Relaxed structures: NaAg2Cl3

In NaAg2Cl3, every Ag atom was replaced by K or Au. Each began in the structure of NaAg2Cl3, and the atoms and the lattice relaxed within its symmetry.

NaAg2Cl3 (I4/mmm), relaxed in MS0 (VASP):
{"group": "I4/mmm", "cell": {"a": 3.949, "c": 16.801}, "sites": [["Ag", "4e", 0, 0, 0.335], ["Cl", "2b", 0, 0, 0.5], ["Cl", "4e", 0, 0, 0.1671], ["Na", "2a", 0, 0, 0]]}

NaAg2Cl3 (I4/mmm), relaxed in r2SCAN+D3(BJ) (VASP):
{"group": "I4/mmm", "cell": {"a": 3.895, "c": 16.527}, "sites": [["Ag", "4e", 0, 0, 0.3339], ["Cl", "2b", 0, 0, 0.5], ["Cl", "4e", 0, 0, 0.1673], ["Na", "2a", 0, 0, 0]]}

NaAg2Cl3 (I4/mmm), relaxed in HSEsol (VASP):
{"group": "I4/mmm", "cell": {"a": 3.895, "c": 16.489}, "sites": [["Ag", "4e", 0, 0, 0.3343], ["Cl", "2b", 0, 0, 0.5], ["Cl", "4e", 0, 0, 0.1688], ["Na", "2a", 0, 0, 0]]}

NaK2Cl3 (I4/mmm), relaxed in r2SCAN (our DFT code):
{"group": "I4/mmm", "cell": {"a": 4.337, "c": 18.141}, "sites": [["Cl", "2b", 0, 0, 0.5], ["Cl", "4e", 0, 0, 0.1583], ["K", "4e", 0, 0, 0.3338], ["Na", "2a", 0, 0, 0]]}

NaK2Cl3 (I4/mmm), relaxed in PBEsol (our DFT code):
{"group": "I4/mmm", "cell": {"a": 4.307, "c": 18.039}, "sites": [["Cl", "2b", 0, 0, 0.5], ["Cl", "4e", 0, 0, 0.1587], ["K", "4e", 0, 0, 0.334], ["Na", "2a", 0, 0, 0]]}

NaK2Cl3 (I4/mmm), relaxed in LDA (VASP):
{"group": "I4/mmm", "cell": {"a": 4.198, "c": 17.587}, "sites": [["Cl", "2b", 0, 0, 0.5], ["Cl", "4e", 0, 0, 0.1586], ["K", "4e", 0, 0, 0.3334], ["Na", "2a", 0, 0, 0]]}

NaK2Cl3 (I4/mmm), relaxed in MS0 (VASP):
{"group": "I4/mmm", "cell": {"a": 4.348, "c": 18.081}, "sites": [["Cl", "2b", 0, 0, 0.5], ["Cl", "4e", 0, 0, 0.1576], ["K", "4e", 0, 0, 0.3336], ["Na", "2a", 0, 0, 0]]}

NaK2Cl3 (I4/mmm), relaxed in r2SCAN+D3(BJ) (VASP):
{"group": "I4/mmm", "cell": {"a": 4.29, "c": 17.964}, "sites": [["Cl", "2b", 0, 0, 0.5], ["Cl", "4e", 0, 0, 0.1578], ["K", "4e", 0, 0, 0.3333], ["Na", "2a", 0, 0, 0]]}

NaK2Cl3 (I4/mmm), relaxed in HSE06 (our DFT code):
{"group": "I4/mmm", "cell": {"a": 4.373, "c": 18.278}, "sites": [["Cl", "2b", 0, 0, 0.5], ["Cl", "4e", 0, 0, 0.1583], ["K", "4e", 0, 0, 0.3344], ["Na", "2a", 0, 0, 0]]}

NaAu2Cl3 (I4/mmm), unstable to distortion according to a learned potential, relaxed in PBEsol (our DFT code):
{"group": "I4/mmm", "cell": {"a": 4.342, "c": 14.744}, "sites": [["Au", "4e", 0, 0, 0.338], ["Cl", "2b", 0, 0, 0.5], ["Cl", "4e", 0, 0, 0.1789], ["Na", "2a", 0, 0, 0]]}

NaAu2Cl3 (I4/mmm), unstable to distortion according to a learned potential, relaxed in MS0 (VASP) (doubtful: it relaxed to a cell whose proportions differ from the given one's by over 8%):
{"group": "I4/mmm", "cell": {"a": 4.807, "c": 14.34}, "sites": [["Au", "4e", 0, 0, 0.3375], ["Cl", "2b", 0, 0, 0.5], ["Cl", "4e", 0, 0, 0.179], ["Na", "2a", 0, 0, 0]]}

NaAu2Cl3 (I4/mmm), unstable to distortion according to a learned potential, relaxed in r2SCAN+D3(BJ) (VASP):
{"group": "I4/mmm", "cell": {"a": 4.291, "c": 14.901}, "sites": [["Au", "4e", 0, 0, 0.3361], ["Cl", "2b", 0, 0, 0.5], ["Cl", "4e", 0, 0, 0.1757], ["Na", "2a", 0, 0, 0]]}

NaAu2Cl3 (I4/mmm), unstable to distortion according to a learned potential, relaxed in HSE06 (our DFT code) (doubtful: it relaxed to a cell whose proportions differ from the given one's by over 8%):
{"group": "I4/mmm", "cell": {"a": 4.939, "c": 14.444}, "sites": [["Au", "4e", 0, 0, 0.3369], ["Cl", "2b", 0, 0, 0.5], ["Cl", "4e", 0, 0, 0.1782], ["Na", "2a", 0, 0, 0]]}

NaAu2Cl3 (I4/mmm), unstable to distortion according to a learned potential, relaxed in HSEsol (VASP):
{"group": "I4/mmm", "cell": {"a": 4.483, "c": 14.55}, "sites": [["Au", "4e", 0, 0, 0.3372], ["Cl", "2b", 0, 0, 0.5], ["Cl", "4e", 0, 0, 0.1782], ["Na", "2a", 0, 0, 0]]}

NaAu2Cl3 (I4/mmm), held on the lattice of NaAg2Cl3, relaxed in r2SCAN (our DFT code):
{"group": "I4/mmm", "cell": {"a": 3.933, "c": 16.69}, "sites": [["Au", "4e", 0, 0, 0.3364], ["Cl", "2b", 0, 0, 0.5], ["Cl", "4e", 0, 0, 0.1692], ["Na", "2a", 0, 0, 0]]}

NaAu2Cl3 (I4/mmm), held on the lattice of NaAg2Cl3, relaxed in PBEsol (our DFT code):
{"group": "I4/mmm", "cell": {"a": 3.884, "c": 16.422}, "sites": [["Au", "4e", 0, 0, 0.338], ["Cl", "2b", 0, 0, 0.5], ["Cl", "4e", 0, 0, 0.1721], ["Na", "2a", 0, 0, 0]]}

NaAu2Cl3 (I4/mmm), held on the lattice of NaAg2Cl3, relaxed in LDA (VASP):
{"group": "I4/mmm", "cell": {"a": 3.811, "c": 16.131}, "sites": [["Au", "4e", 0, 0, 0.3382], ["Cl", "2b", 0, 0, 0.5], ["Cl", "4e", 0, 0, 0.1711], ["Na", "2a", 0, 0, 0]]}

NaAu2Cl3 (I4/mmm), held on the lattice of NaAg2Cl3, relaxed in MS0 (VASP):
{"group": "I4/mmm", "cell": {"a": 3.949, "c": 16.799}, "sites": [["Au", "4e", 0, 0, 0.3388], ["Cl", "2b", 0, 0, 0.5], ["Cl", "4e", 0, 0, 0.169], ["Na", "2a", 0, 0, 0]]}

NaAu2Cl3 (I4/mmm), held on the lattice of NaAg2Cl3, relaxed in r2SCAN+D3(BJ) (VASP):
{"group": "I4/mmm", "cell": {"a": 3.895, "c": 16.526}, "sites": [["Au", "4e", 0, 0, 0.3367], ["Cl", "2b", 0, 0, 0.5], ["Cl", "4e", 0, 0, 0.1687], ["Na", "2a", 0, 0, 0]]}

NaAu2Cl3 (I4/mmm), held on the lattice of NaAg2Cl3, relaxed in HSE06 (our DFT code):
{"group": "I4/mmm", "cell": {"a": 3.974, "c": 16.835}, "sites": [["Au", "4e", 0, 0, 0.3364], ["Cl", "2b", 0, 0, 0.5], ["Cl", "4e", 0, 0, 0.1698], ["Na", "2a", 0, 0, 0]]}
